Relaxed point defects in K2ZnGeSe4 (I-42m)

Each is one defect in a periodic cell, named by the atoms that it adds and removes. Nearby atoms may have rearranged, and its site needn't be the most stable one. Unless it was free, the lattice is the bulk crystal's, which may come from another functional.

One interstitial Ge atom (Ge7K12Se24Zn6, charge +1, atomic moments summing to 0.7 μB), loosely relaxed in r2SCAN:
49
Lattice="4.0184 4.0184 9.8049 -4.0184 -4.0184 9.8049 8.0369 -8.0369 0" pbc="T T T"
Ge 3.995 -3.995 0.182
Zn 0.125 -0.131 0.152
Se 5.366 -5.366 1.666
Se 2.687 -2.677 1.716
Zn 4.038 -4.046 3.33
Ge 0.045 -0.038 3.299
Se 6.792 -6.785 4.817
Se 1.312 -1.311 4.846
Se 2.763 -5.322 5.039
Se 5.328 -2.774 5.027
K 4.261 -7.998 6.515
K 7.996 -4.26 6.517
K 0.084 -3.812 6.512
K 3.811 -0.088 6.514
Ge 4.04 -4.035 6.576
Zn 0.029 -0.023 6.566
Se 6.619 -1.271 8.048
Se 1.249 -6.609 8.052
Se 5.312 -5.317 8.144
Se 2.752 -2.747 8.125
Se -1.279 -1.286 8.287
Se 1.299 1.28 8.284
K 4.009 -8.05 9.818
K 0.032 -4.006 9.839
Zn 4.016 -4.033 9.843
K 8.053 -4.009 9.818
Ge 0.012 -0.005 9.816
K 4.016 -0.027 9.838
Se 6.761 -6.752 11.35
Se 1.304 -1.296 11.334
Se 5.302 -2.725 11.538
Se 2.72 -5.311 11.551
Se -2.67 -2.779 11.573
Se 2.774 2.678 11.584
Zn 0.019 -0.02 13.028
K 3.997 -8.058 13.065
K 0.02 -4.076 13.088
Ge 3.984 -3.984 13.062
K 8.054 -3.987 13.065
K 4.083 -0.016 13.085
Se 5.333 -5.335 14.483
Se 2.631 -2.624 14.479
Se -1.245 -1.319 14.77
Se 1.324 1.246 14.764
Ge 0.125 -0.119 16.255
Zn 3.029 -3.047 16.814
Ge 5.064 -5.056 17.001
Se 1.426 -1.42 17.841
Se 6.989 -6.988 17.971

Se in place of one K atom (Ge6K11Se25Zn6, charge +1), relaxed in r2SCAN:
48
Lattice="4.0184 4.0184 9.8049 -4.0184 -4.0184 9.8049 8.0369 -8.0369 0" pbc="T T T"
Se 2.721 -2.651 1.517
Se 5.278 -5.244 1.563
Ge 7.92 -7.972 3.268
Zn 3.955 -3.964 3.276
Se 1.317 -1.204 4.632
Se 6.745 -6.67 4.815
Se 2.749 -5.255 5.041
Se 5.185 -2.619 5.013
Zn 0.106 0.035 6.427
K 0.016 -4.089 6.458
K 4.006 0.032 6.515
Ge 4.018 -3.963 6.571
K 8.005 -3.928 6.573
K 4.051 -8.025 7.082
Se -1.098 -1.437 8.001
Se 5.37 -5.217 8.065
Se 2.734 -2.684 8.099
Se 1.282 -6.715 8.242
Se 1.303 1.302 8.243
Se 6.762 -1.22 8.264
Zn 11.902 -4.143 9.609
Ge 0.112 -0.217 9.576
K 0.144 -4.081 9.721
Ge 0.022 -7.973 9.792
Zn 4.065 -3.977 9.791
K 4.092 -0.013 9.776
K 7.999 -3.905 9.851
Se 4.708 -8.629 10.642
Se 6.532 -7.196 11.127
Se -2.715 -2.802 11.277
Se 1.342 -1.325 11.285
Se 2.798 -5.261 11.49
Se 10.716 -5.227 11.492
Se 5.351 -2.719 11.539
K 0.11 -4.04 13.028
K 4.058 0.018 13.029
Ge 4.029 -3.981 13.063
Zn 0.044 -0.231 13.074
K 3.639 -7.773 13.314
K 7.983 -3.878 13.3
Se 5.299 -5.25 14.632
Se 2.721 -2.68 14.575
Se 6.66 -9.368 14.728
Se 9.22 -6.775 14.671
Ge 7.966 -8.057 16.241
Zn 4.015 -3.954 16.336
Se 6.681 -6.797 17.798
Se 1.25 -1.29 17.778

Se in place of one K atom (Ge6K11Se25Zn6, charge -1), loosely relaxed in r2SCAN:
48
Lattice="4.0184 4.0184 9.8049 -4.0184 -4.0184 9.8049 8.0369 -8.0369 0" pbc="T T T"
Se 5.043 -5.414 1.713
Se 2.56 -2.728 1.667
Ge 0.042 -0.019 3.217
Zn 3.848 -4.048 3.389
Se 6.809 -6.745 4.743
Se 1.298 -1.314 4.788
Se 5.253 -2.702 4.951
Se 2.716 -5.311 5.186
K 8.08 -4.035 6.302
Zn 0.031 -0.003 6.508
K 4.297 -8.072 6.563
Ge 4.078 -3.954 6.6
K 0.027 -3.908 6.572
K 3.982 -0.029 6.553
Se 5.487 -5.136 8.06
Se 2.753 -2.731 8.16
Se -1.226 -1.287 8.245
Se 1.306 1.295 8.221
Se 6.651 -1.304 8.31
Se 1.184 -6.834 8.509
Se 3.186 -7.632 9.323
K 8.11 -4.001 9.74
Ge 8.053 -8.018 9.772
K 3.961 0.018 9.823
Zn 4.099 -4.071 9.854
K -0.013 -4.002 9.862
Ge 7.806 -0.11 10.011
Se 6.791 -6.721 11.303
Se 1.302 -1.29 11.307
Se 10.776 -5.288 11.498
Se -2.694 -2.794 11.47
Se 2.713 -5.168 11.618
Se 5.304 -2.709 11.612
K 3.915 -8.046 12.48
Zn 8.032 -8.034 13.016
K 7.983 -4.086 13.119
K 0.03 -3.981 13.109
K 3.949 -0.042 13.111
Ge 3.985 -3.94 13.162
Se 5.288 -5.306 14.65
Se -1.253 -1.35 14.698
Se 2.784 -2.693 14.811
Se 1.301 1.207 14.76
Ge 0.01 -0.101 16.287
Zn 4.021 -4.154 16.414
Se 6.802 -6.809 17.774
Se 1.328 -1.349 17.865
Zn 8.052 -8.018 19.543

Se in place of one K atom (Ge6K11Se25Zn6, charge -3), relaxed in r2SCAN:
48
Lattice="4.0184 4.0184 9.8049 -4.0184 -4.0184 9.8049 8.0369 -8.0369 0" pbc="T T T"
Ge 4.005 -4.042 0.051
Se 2.663 -2.726 1.561
Se 5.082 -5.372 1.722
Ge 0.09 -0.098 3.243
Zn 3.86 -4.028 3.326
Se 6.82 -6.823 4.77
Se 1.31 -1.437 4.812
Se 5.265 -2.713 4.957
Se 2.678 -5.266 5.129
K 8.102 -4.07 6.34
K -0.191 -4.038 6.542
Zn 0.063 -0.087 6.499
K 3.967 0.072 6.494
Ge 4.034 -3.936 6.579
K 4.173 -7.904 6.725
Se 5.395 -5.151 8.072
Se 2.732 -2.69 8.132
Se 9.323 -6.721 8.192
Se -1.168 -1.342 8.186
Se 1.115 -6.7 8.258
Se 6.726 -1.303 8.292
Se 3.905 -8.268 9.733
Ge 8.029 -8.021 9.741
Zn 4.086 -11.967 9.776
K -0.071 -4.053 9.785
Zn 4.034 -4.03 9.829
K 8.183 -3.94 9.768
K 4.027 0.093 9.768
Se 1.317 -1.289 11.246
Se 6.835 -6.677 11.281
Se 2.735 -5.294 11.535
Se 2.749 2.718 11.524
Se -2.625 -2.878 11.558
Se 5.284 -2.725 11.582
K 4.061 -8.146 12.75
K 0.029 -4.089 13.034
Zn -0.026 -0.044 13.034
Ge 3.958 -4.006 13.087
K 3.88 -0.005 13.071
K 8.035 -4.141 13.169
Se -1.321 -1.506 14.481
Se 5.235 -5.284 14.648
Se 2.663 -2.711 14.613
Se 9.175 -6.823 14.796
Ge 7.573 -7.994 16.342
Zn 3.931 -3.976 16.377
Se 1.13 -1.279 17.839
Se 6.986 -6.13 18.39

Se in place of one K atom (Ge6K11Se25Zn6, charge -2, atomic moments summing to 0.7 μB), relaxed in r2SCAN:
48
Lattice="4.0184 4.0184 9.8049 -4.0184 -4.0184 9.8049 8.0369 -8.0369 0" pbc="T T T"
Se 2.656 -2.702 1.664
Se 5.241 -5.625 2.061
Zn 3.993 -3.948 3.323
Ge 0.045 -0.017 3.301
Se 6.828 -6.792 4.899
Se 1.344 -1.293 4.852
Se 2.724 -5.19 5.011
Se 5.311 -2.673 4.971
K 8.036 -3.978 6.344
Ge 4.049 -3.942 6.54
K -0.037 -3.821 6.512
K 4.059 0.01 6.509
Zn 0.065 -0.037 6.597
K 4.169 -8.103 7.085
Se 1.502 -6.425 7.563
Se 6.757 -1.271 7.968
Se 5.372 -5.209 8.066
Se 2.763 -2.665 8.101
Se 1.356 1.281 8.287
Se -1.157 -1.338 8.358
Se 1.82 -7.673 9.545
K 0.116 -4.302 9.743
Zn 4.073 -3.986 9.795
K 8.068 -3.995 9.816
Ge 0.1 -0.006 9.847
K 4.115 -0.02 9.789
Zn 4.019 3.974 9.822
Ge 7.739 -0.537 10.182
Se 6.858 -6.728 11.351
Se 1.37 -1.302 11.388
Se 2.739 -5.204 11.513
Se -2.676 -2.837 11.514
Se 5.369 -2.687 11.505
Se 2.747 2.717 11.589
K 4.009 -8.036 12.442
K 0.026 -4.022 13.046
Ge 4.007 -3.932 13.033
Zn 0.053 0.005 13.077
K 4.064 0.025 13.074
K 7.992 -4.099 13.331
Se 5.236 -5.336 14.497
Se 2.729 -2.631 14.554
Se -1.262 -1.31 14.745
Se 9.295 -6.764 14.857
Zn 4.041 -3.959 16.253
Ge -0.02 -0.072 16.356
Se 6.731 -6.852 17.882
Se 1.309 -1.332 17.887

Se in place of one K atom (Ge6K11Se25Zn6, charge -4, atomic moments summing to 0.7 μB), relaxed in r2SCAN:
48
Lattice="4.0184 4.0184 9.8049 -4.0184 -4.0184 9.8049 8.0369 -8.0369 0" pbc="T T T"
Se 2.92 -2.742 1.538
Se 5.096 -5.756 2.023
Zn 3.938 -4.118 3.266
Ge 0.037 -0.06 3.306
Se 6.791 -6.828 4.89
Se 5.288 -2.722 4.95
Se 1.301 -1.365 4.872
Se 2.643 -5.191 5.085
K 8.077 -3.941 6.418
K -0.252 -3.879 6.495
Ge 4.003 -3.911 6.542
K 4.096 0.043 6.506
Zn 0.043 -0.033 6.58
K 3.962 -7.818 6.77
Se 1.063 -6.363 7.869
Se 5.351 -5.166 8.044
Se 2.756 -2.609 8.112
Se 6.89 -1.311 8.169
Se -1.252 -1.259 8.3
Se 1.334 1.309 8.268
Zn 4.023 -12 9.821
Se 3.295 -8.226 9.752
Ge 0.607 -8.095 9.794
K -0.062 -4.079 9.764
Zn 4.007 -4.008 9.777
K 8.078 -3.922 9.811
Ge 0.037 0.025 9.808
K 4.326 0.05 9.775
Se 6.8 -6.736 11.331
Se 1.35 -1.282 11.303
Se 2.721 -5.303 11.461
Se 5.295 -2.749 11.521
Se -2.672 -2.864 11.571
Se 2.78 2.671 11.576
K 3.94 -8.195 12.768
K -0.013 -4.171 13.026
Ge 3.943 -4.009 13.014
K 4.102 0.009 13.044
Zn -0.026 -0.08 13.067
K 7.99 -4.258 13.238
Se 2.625 -2.681 14.466
Se -1.343 -1.521 14.541
Se 5.199 -5.301 14.555
Se 9.132 -6.835 14.836
Zn 3.915 -3.901 16.315
Ge 7.598 -8.064 16.365
Se 1.142 -1.261 17.87
Se 6.873 -6.279 18.268

Se in place of one Zn atom (Ge6K12Se25Zn5, charge +1, atomic moments summing to 0.6 μB), relaxed in r2SCAN:
48
Lattice="4.0184 4.0184 9.8049 -4.0184 -4.0184 9.8049 8.0369 -8.0369 0" pbc="T T T"
Ge 4.02 -4.027 0.012
Se 5.322 -5.34 1.523
Se 2.73 -2.743 1.55
Zn 4.03 -4.035 3.27
Ge 0.122 0.053 3.409
Se 6.763 -6.761 4.869
Se 1.334 -1.321 4.895
Se 2.754 -5.301 5.005
Se 5.3 -2.76 4.999
K 4.103 -7.949 6.513
K 7.967 -4.086 6.505
K 3.983 -0.046 6.535
K 0.044 -3.987 6.555
Ge 4.024 -4.024 6.558
Zn 0.021 -0.016 6.588
Se 5.302 -5.306 8.11
Se 2.739 -2.746 8.105
Se 1.27 -6.752 8.279
Se -1.284 -1.293 8.281
Se 6.751 -1.273 8.268
Se 1.314 1.292 8.271
Se 11.727 -4.086 9.655
K 4.025 -8.04 9.811
K -0.002 -4.018 9.842
Zn 4.008 -4.036 9.832
K 7.971 -4.009 9.782
K 4.036 -0.09 9.818
Ge 0.02 0.003 9.792
Se 6.767 -6.728 11.309
Se 1.321 -1.298 11.306
Se 5.305 -2.754 11.545
Se 2.74 -5.308 11.56
Se 2.844 2.712 11.705
Se -2.611 -2.652 11.762
Zn 0.014 -0.014 12.971
K 3.973 -7.989 13.081
K 0.082 -4.095 13.1
Ge 4.022 -4.022 13.097
K 8.005 -3.988 13.073
K 4.106 -0.083 13.104
Se 5.313 -5.309 14.642
Se 2.734 -2.725 14.649
Se -1.299 -1.315 14.652
Se 1.315 1.275 14.694
Ge 7.957 -7.993 16.114
Zn 4.029 -4.023 16.355
Se 6.653 -6.6 17.549
Se 1.156 -1.212 17.831

Se in place of one Ge atom (Ge5K12Se25Zn6, charge +2), loosely relaxed in r2SCAN:
48
Lattice="4.0184 4.0184 9.8049 -4.0184 -4.0184 9.8049 8.0369 -8.0369 0" pbc="T T T"
Se 5.288 -5.301 1.491
Se 2.695 -2.695 1.52
Se 0.156 -0.13 3.129
Zn 4.005 -4.019 3.186
Se 6.938 -6.939 4.774
Se 2.751 -5.349 4.902
Se 5.343 -2.768 4.892
Se 1.605 -1.612 5.579
Ge 4.001 -4.008 6.364
K 3.975 -8.048 6.524
K -0.149 -4.221 6.541
K 8.039 -3.985 6.523
K 4.217 0.144 6.537
Zn 0.067 -0.071 6.693
Se 2.529 -2.526 7.582
Se 5.228 -5.238 8.005
Se 1.249 -6.736 8.243
Se 6.716 -1.262 8.258
Se 6.693 -9.296 8.412
Se 9.29 -6.712 8.392
K 3.907 -8.004 9.775
K 0.096 -3.993 9.797
K 8.004 -3.922 9.774
K 3.984 -0.09 9.799
Ge 7.987 -7.987 9.91
Zn 4.45 -4.453 10.124
Se 5.238 -10.725 11.379
Se 6.678 -6.67 11.39
Se 10.741 -5.22 11.42
Se 1.244 -1.244 11.419
Se 2.732 -5.31 11.576
Se 5.307 -2.734 11.569
K 4.024 -8.039 13.064
Zn 7.993 -8 13.113
K -0.053 -4.04 13.105
Ge 4.012 -4.012 13.133
K 8.028 -4.024 13.068
K 4.04 0.053 13.108
Se 5.295 -5.306 14.64
Se 2.709 -2.711 14.599
Se 6.715 -9.316 14.791
Se 9.313 -6.725 14.788
Ge 8.004 -8.008 16.299
Zn 3.994 -4.023 16.338
Se 6.688 -6.693 17.797
Se 1.237 -1.244 17.878
Zn 7.961 -7.966 19.437
Ge 3.986 -3.993 19.588

Se in place of one Ge atom (Ge5K12Se25Zn6, charge +1, atomic moments summing to 0.6 μB), loosely relaxed in r2SCAN:
48
Lattice="4.0184 4.0184 9.8049 -4.0184 -4.0184 9.8049 8.0369 -8.0369 0" pbc="T T T"
Se 5.307 -5.315 1.483
Se 2.708 -2.707 1.482
Se 8.018 -8.005 3.123
Zn 4.013 -4.017 3.167
Se 2.733 -5.328 4.875
Se 5.327 -2.748 4.873
Se 6.776 -6.782 5.051
Se 1.529 -1.532 5.488
Ge 3.959 -3.967 6.348
K 3.996 -8.037 6.534
K -0.145 -4.205 6.521
K 8.028 -4.001 6.538
K 4.204 0.139 6.519
Zn 0.006 -0.002 6.693
Se 2.484 -2.482 7.535
Se 5.187 -5.198 8.002
Se 1.276 -6.755 8.237
Se 6.738 -1.286 8.252
Se 6.724 -9.317 8.413
Se 9.313 -6.73 8.408
K 3.965 -8.058 9.786
K 0.139 -3.986 9.786
K 8.054 -3.971 9.787
K 3.976 -0.133 9.788
Ge 8.002 -8.004 9.915
Zn 4.448 -4.454 10.133
Se -2.692 -2.708 11.306
Se 2.714 2.706 11.33
Se 6.683 -6.683 11.398
Se 1.255 -1.258 11.441
Se 2.743 -5.334 11.594
Se 5.327 -2.747 11.587
K 4.019 -8.143 13.077
Zn 7.995 -8.014 13.126
K -0.156 -4.046 13.093
Ge 4.023 -4.025 13.139
K 8.132 -4.024 13.079
K 4.047 0.151 13.095
Se 5.311 -5.32 14.639
Se 2.72 -2.723 14.603
Se 6.716 -9.318 14.811
Se 9.313 -6.731 14.798
Ge 8.013 -8.017 16.316
Zn 4.011 -4.036 16.334
Se 6.705 -6.706 17.809
Se 1.261 -1.269 17.858
Zn 7.996 -7.997 19.478
Ge 4.006 -4.011 19.578

K in place of one Se atom (Ge6K13Se23Zn6, charge +1), relaxed in r2SCAN:
48
Lattice="4.0184 4.0184 9.8049 -4.0184 -4.0184 9.8049 8.0369 -8.0369 0" pbc="T T T"
Se 5.396 -5.246 1.536
Se 2.801 -2.645 1.53
Zn 4.067 -3.974 3.277
Ge 0.299 0.283 3.353
Se 6.726 -6.749 4.929
Se 1.29 -1.327 4.935
Se 2.786 -5.25 5.004
Se 5.337 -2.707 5.017
Zn -0.052 -0.058 6.492
K 4.021 -8.041 6.556
K 7.99 -4.053 6.564
K -0.003 -4.024 6.556
Ge 4.054 -3.984 6.555
K 3.993 -0.049 6.561
Se 5.337 -5.255 8.119
Se 2.786 -2.699 8.12
Se 1.303 -6.748 8.201
Se 6.786 -1.253 8.311
Se 1.313 1.303 8.349
Se -1.219 -1.218 8.359
Zn 2.989 2.986 9.253
Ge 0.058 -7.987 9.804
K 3.962 -7.631 9.798
K 0.4 -4.082 9.79
Zn 4.099 -3.939 9.853
K 7.897 -3.947 9.898
K 4.092 -0.147 9.896
Ge 0.041 0.037 9.936
K 5.044 -11.014 10.244
Se 6.728 -6.763 11.432
Se 1.273 -1.318 11.43
Se 2.804 -5.229 11.604
Se 10.845 -5.227 11.631
Se 5.368 -2.678 11.604
Ge 4.085 -3.954 13.143
K 8.158 -3.999 13.119
Zn 0.001 -0.007 13.142
K 4.044 0.118 13.114
K 3.958 -8.004 13.172
K 0.032 -4.081 13.168
Se 5.342 -5.291 14.646
Se 2.754 -2.695 14.649
Se -1.336 -1.337 14.766
Se 1.272 1.261 14.858
Zn 3.997 -4.046 16.339
Ge -0.049 -0.053 16.295
Se 6.644 -6.871 17.852
Se 1.166 -1.396 17.856

K in place of one Se atom (Ge6K13Se23Zn6, charge +3), loosely relaxed in r2SCAN:
48
Lattice="4.0184 4.0184 9.8049 -4.0184 -4.0184 9.8049 8.0369 -8.0369 0" pbc="T T T"
Se 5.41 -5.239 1.495
Se 2.805 -2.625 1.492
Zn 4.088 -3.951 3.222
Ge -0.721 -0.725 3.942
Se 2.807 -5.226 4.949
Se 6.696 -6.783 4.959
Se 5.363 -2.685 4.961
Se 1.256 -1.351 4.954
K 3.954 -7.98 6.528
K 0.059 -4.091 6.527
Ge 4.079 -3.958 6.49
K 8.109 -3.828 6.566
K 4.218 0.068 6.564
Zn 0.052 0.042 6.682
Se 5.379 -5.232 8.018
Se 2.809 -2.654 8.019
Se 1.328 -6.72 8.172
Se 6.82 -1.217 8.258
Se -1.213 -1.212 8.38
Se 1.369 1.345 8.418
Zn 3.073 3.07 9.15
K 4.003 -7.625 9.73
K 0.414 -4.041 9.724
Ge 0.081 -7.96 9.761
Zn 4.1 -3.938 9.751
K 7.838 -3.937 9.84
K 4.105 -0.201 9.842
Ge 0.035 0.028 9.977
K -3.017 -3.021 10.777
Se 6.723 -6.753 11.442
Se 1.281 -1.327 11.444
Se 2.819 -5.217 11.508
Se 5.355 -2.689 11.505
Se 10.64 -5.415 11.623
K 3.923 -7.877 13.127
K 0.162 -4.118 13.129
Ge 4.086 -3.957 13.063
K 7.946 -3.839 13.059
K 4.197 -0.094 13.054
Zn 0.049 0.043 13.091
Se 5.361 -5.267 14.584
Se 2.779 -2.679 14.584
Se 1.404 1.389 14.712
Se -1.158 -1.158 14.864
Zn 4.045 -3.999 16.29
Ge 0.122 0.119 16.399
Se 6.8 -6.733 17.979
Se 1.305 -1.242 17.98

K in place of one Se atom (Ge6K13Se23Zn6, charge -1), relaxed in r2SCAN:
48
Lattice="4.0184 4.0184 9.8049 -4.0184 -4.0184 9.8049 8.0369 -8.0369 0" pbc="T T T"
Se 5.352 -5.251 1.621
Se 2.792 -2.69 1.615
Ge 0.152 0.13 3.257
Zn 4.035 -4.005 3.351
Se 6.665 -6.768 4.885
Se 1.266 -1.386 4.9
Se 2.765 -5.269 5.085
Se 5.343 -2.7 5.077
Zn 8.101 -7.969 6.44
K 4.119 -8.189 6.544
K 8.278 -4.117 6.507
K -0.156 -3.923 6.544
K 3.912 0.229 6.505
Ge 4.058 -3.98 6.596
Se 5.382 -5.223 8.136
Se 2.815 -2.658 8.139
Se 6.841 -9.23 8.214
Se 1.273 -6.77 8.219
Se 1.369 1.369 8.243
Se 6.775 -1.272 8.334
Zn 3.481 3.447 9.599
K 3.912 -7.64 9.734
K 0.377 -4.126 9.729
Zn 4.148 -3.892 9.844
Ge 0.081 0.079 9.768
Ge 0.035 -8.01 9.851
K 8.071 -3.946 9.859
K 4.097 0.012 9.855
K 5.658 -10.38 10.797
Se 6.72 -6.755 11.256
Se 1.281 -1.325 11.251
Se 2.824 -5.206 11.571
Se 5.38 -2.667 11.636
Se 2.614 2.6 11.607
K 3.822 -7.951 13.15
K 0.076 -4.219 13.146
K 8.118 -4.139 13.122
Zn -0.133 -0.141 13.092
K 3.907 0.072 13.121
Ge 4.082 -3.957 13.151
Se -1.691 -1.692 13.962
Se 5.326 -5.3 14.661
Se 2.739 -2.712 14.661
Se 1.12 1.113 14.77
Ge 7.811 -8.252 16.41
Zn 3.977 -4.059 16.368
Se 6.851 -6.609 18.221
Se 1.424 -1.241 18.178

K in place of one Se atom (Ge6K13Se23Zn6, charge -3), relaxed in r2SCAN:
48
Lattice="4.0184 4.0184 9.8049 -4.0184 -4.0184 9.8049 8.0369 -8.0369 0" pbc="T T T"
Ge 4.037 -3.993 0.086
Se 5.322 -5.282 1.645
Se 2.764 -2.711 1.659
Ge 8.223 -7.847 3.262
Zn 4.014 -4.03 3.377
Se 6.676 -6.763 4.887
Se 1.275 -1.368 4.873
Se 2.753 -5.283 5.12
Se 5.342 -2.712 5.074
K 8.263 -4.039 6.465
Zn 0.184 0.172 6.526
K 4.034 0.177 6.478
K 4.29 -8.302 6.555
Ge 4.064 -3.991 6.613
K -0.263 -3.739 6.552
Se 1.711 1.659 7.866
Se 5.384 -5.234 8.156
Se 2.826 -2.665 8.154
Se 6.985 -9.083 8.26
Se 1.278 -6.771 8.284
Se 6.756 -1.274 8.38
Zn 3.276 3.251 9.355
K 3.962 -7.665 9.731
K 0.389 -4.068 9.717
K 8.048 -4.091 9.844
Zn 4.136 -3.92 9.881
K 3.951 -0.001 9.853
Ge 8.351 -7.691 9.982
K -2.429 -2.445 10.618
Se 6.439 -6.719 11.504
Se 10.636 -5.427 11.545
Se 1.29 -1.56 11.473
Se 2.799 -5.228 11.593
Se 5.36 -2.679 11.661
Zn 7.839 -8.206 12.974
K 3.84 -7.968 13.135
K 0.077 -4.18 13.138
K 8.078 -4.218 13.111
K 3.804 0.052 13.106
Ge 4.062 -3.975 13.184
Se 6.309 -9.758 13.959
Se 9.146 -6.922 14.655
Se 5.311 -5.279 14.737
Se 2.754 -2.713 14.728
Ge -0.222 -0.275 16.304
Zn 3.987 -4.042 16.421
Se 6.814 -6.627 18.124
Se 1.454 -1.232 18.172

K in place of one Se atom (Ge6K13Se23Zn6, charge +2, atomic moments summing to 0.6 μB), relaxed in r2SCAN:
48
Lattice="4.0184 4.0184 9.8049 -4.0184 -4.0184 9.8049 8.0369 -8.0369 0" pbc="T T T"
Se 5.395 -5.245 1.532
Se 2.8 -2.641 1.53
Zn 4.068 -3.972 3.269
Ge 0.024 0.018 3.459
Se 6.725 -6.73 4.938
Se 1.302 -1.323 4.941
Se 2.781 -5.253 4.988
Se 5.34 -2.703 5.002
Ge 4.055 -3.985 6.53
K 3.97 -8.058 6.559
K -0.019 -4.075 6.559
K 8.013 -3.969 6.565
Zn -0.009 -0.01 6.56
K 4.073 -0.029 6.564
Se 5.345 -5.253 8.08
Se 2.791 -2.693 8.082
Se 1.302 -6.748 8.196
Se 6.828 -9.243 8.342
Se 6.789 -1.249 8.302
Se 1.329 1.313 8.38
Zn 3.009 3.007 9.203
Ge 0.058 -7.983 9.797
K 3.964 -7.617 9.778
K 0.419 -4.081 9.771
Zn 4.104 -3.936 9.831
K 7.866 -3.933 9.877
K 4.108 -0.177 9.877
Ge 0.037 0.031 9.954
K -2.957 -2.957 10.338
Se 6.73 -6.757 11.438
Se 1.278 -1.319 11.437
Se 10.794 -5.276 11.632
Se 2.815 -5.22 11.578
Se 5.369 -2.678 11.582
Ge 4.09 -3.951 13.125
K 8.072 -3.969 13.116
Zn -0.001 -0.007 13.15
K 4.072 0.032 13.112
K 3.947 -7.923 13.16
K 0.114 -4.092 13.16
Se 5.342 -5.284 14.636
Se 2.761 -2.695 14.637
Se -1.329 -1.328 14.787
Se 1.283 1.272 14.853
Zn 4.001 -4.041 16.334
Ge -0.029 -0.034 16.302
Se 6.674 -6.851 17.884
Se 1.187 -1.371 17.886

K in place of one Se atom (Ge6K13Se23Zn6, charge -2, atomic moments summing to 0.7 μB), relaxed in r2SCAN:
48
Lattice="4.0184 4.0184 9.8049 -4.0184 -4.0184 9.8049 8.0369 -8.0369 0" pbc="T T T"
Se 5.378 -5.235 1.633
Se 2.81 -2.662 1.635
Zn 4.057 -3.986 3.362
Ge 0.249 0.236 3.385
Se 6.67 -6.753 4.968
Se 1.283 -1.378 4.976
Se 2.783 -5.253 5.096
Se 5.362 -2.685 5.08
K 8.245 -4.092 6.486
Zn 0.029 0.029 6.547
K 3.95 0.19 6.496
K 4.145 -8.254 6.57
Ge 4.076 -3.968 6.606
K -0.221 -3.896 6.571
Se 1.486 1.481 8.084
Se 5.397 -5.209 8.153
Se 2.837 -2.647 8.154
Se 1.323 -6.723 8.274
Se -1.184 -1.183 8.338
Se 6.802 -1.233 8.367
Zn 3.141 3.13 9.22
K 4.024 -7.649 9.768
K 0.39 -4.013 9.76
Ge 0.068 -7.972 9.874
K 8.027 -3.964 9.875
Zn 4.165 -3.88 9.872
K 4.071 -0.019 9.879
Ge 0.182 0.183 9.93
K -2.867 -2.866 10.402
Se 6.638 -6.654 11.434
Se 1.377 -1.403 11.432
Se 2.687 2.687 11.515
Se 2.839 -5.194 11.582
Se 5.401 -2.644 11.656
Zn -0.128 -0.127 13.03
K 3.897 -7.922 13.127
K 8.181 -4.154 13.119
K 0.111 -4.143 13.13
K 3.886 0.142 13.119
Ge 4.099 -3.938 13.171
Se 6.341 -9.73 13.951
Se 5.338 -5.267 14.706
Se 2.769 -2.697 14.704
Se 1.141 1.136 14.73
Ge -0.239 -0.263 16.261
Zn 4.022 -4.013 16.406
Se 6.722 -6.675 18.064
Se 1.378 -1.33 18.083

K in place of one Zn atom (Ge6K13Se24Zn5, charge -1), relaxed in r2SCAN:
48
Lattice="4.0184 4.0184 9.8049 -4.0184 -4.0184 9.8049 8.0369 -8.0369 0" pbc="T T T"
Ge 4.02 -4.019 0.003
Se 5.309 -5.308 1.555
Se 2.729 -2.727 1.552
Zn 4.018 -4.019 3.275
Ge 0 0.002 3.391
Se 6.739 -6.731 4.929
Se 1.302 -1.307 4.923
Se 2.739 -5.294 5.005
Se 5.299 -2.745 5
K 4.086 -8.032 6.5
K 8.031 -4.079 6.504
K 0.006 -3.956 6.501
Ge 4.022 -4.021 6.549
K 3.955 -0.013 6.499
Zn 0.005 -0.002 6.583
Se 5.307 -5.307 8.088
Se 2.736 -2.733 8.087
Se 1.28 -6.768 8.26
Se -1.293 -1.293 8.296
Se 6.756 -1.277 8.271
Se 1.304 1.293 8.292
K 4.005 -8.105 9.802
K -0.066 -4.036 9.8
Zn 4.02 -4.021 9.793
K 8.113 -4.005 9.801
Ge 0.005 0.002 9.812
K 4.036 0.054 9.802
Se 6.742 -6.732 11.308
Se 1.3 -1.304 11.31
Se 2.728 -5.305 11.483
Se 5.313 -2.735 11.477
Se 10.638 -5.43 11.963
Se -2.604 -2.609 11.953
Ge 4.021 -4.018 13.035
Zn -0.006 -0.007 13.045
K 4.006 -7.986 13.101
K 0.05 -4.036 13.104
K 7.985 -4 13.106
K 4.033 -0.053 13.1
Se 5.294 -5.297 14.591
Se 2.745 -2.743 14.59
Se 6.743 -9.325 14.709
Se 1.286 1.279 14.702
Ge 0 -0.004 16.239
Zn 4.013 -4.025 16.319
Se 6.6 -6.594 17.475
Se 1.444 -1.452 17.467
K 0.004 -0.011 19.595
